Relaxed crystal structures

LiNi8O9 (R-3), relaxed in r2SCAN:
{"group": "R-3", "cell": {"a": 5.07, "c": 21.488}, "sites": [["Li", "3a", 0, 0, 0], ["Ni", "6c", 0, 0, 0.3334], ["Ni", "18f", 0.3305, -0.0003, 0.1098], ["O", "18f", 0.6572, 0.0007, 0.0568], ["O", "6c", 0, 0, 0.1656], ["O", "3b", 0, 0, 0.5]]}

LiNi12O13 (R-3), relaxed in r2SCAN:
{"group": "R-3", "cell": {"a": 10.573, "c": 7.171}, "sites": [["Li", "3a", 0, 0, 0], ["Ni", "18f", 0.3043, 0.0756, -0.0002], ["Ni", "18f", 0.6157, 0.155, 0.0025], ["O", "3b", 0, 0, 0.5], ["O", "18f", 0.3073, 0.0772, 0.5], ["O", "18f", 0.0519, 0.1845, 0.8282]]}

LiNi12O13 (R-3m), relaxed in r2SCAN:
{"group": "R-3m", "cell": {"a": 2.933, "c": 93.51}, "sites": [["Li", "3a", 0, 0, 0], ["Ni", "6c", 0, 0, 0.691], ["Ni", "6c", 0, 0, 0.3839], ["Ni", "6c", 0, 0, 0.0763], ["Ni", "6c", 0, 0, 0.7688], ["Ni", "6c", 0, 0, 0.4613], ["Ni", "6c", 0, 0, 0.1538], ["O", "6c", 0, 0, 0.3471], ["O", "6c", 0, 0, 0.0378], ["O", "6c", 0, 0, 0.7302], ["O", "6c", 0, 0, 0.4226], ["O", "6c", 0, 0, 0.1151], ["O", "6c", 0, 0, 0.8075], ["O", "3b", 0, 0, 0.5]]}

LiNi12O13 (C2/m), relaxed in r2SCAN:
{"group": "C2/m", "cell": {"a": 19.243, "b": 2.932, "c": 8.791, "beta": 110.85}, "sites": [["Li", "2a", 0, 0, 0], ["Ni", "4i", 0.0765, 0, 0.6166], ["Ni", "4i", 0.153, 0, 0.2297], ["Ni", "4i", 0.2307, 0, 0.8475], ["Ni", "4i", 0.3085, 0, 0.4614], ["Ni", "4i", 0.3875, 0, 0.0741], ["Ni", "4i", 0.4621, 0, 0.697], ["O", "2d", 0, 0.5, 0.5], ["O", "4i", 0.0386, 0, 0.8059], ["O", "4i", 0.1153, 0, 0.4262], ["O", "4i", 0.192, 0, 0.0371], ["O", "4i", 0.2713, 0, 0.6558], ["O", "4i", 0.3457, 0, 0.267], ["O", "4i", 0.4167, 0, 0.8748]]}
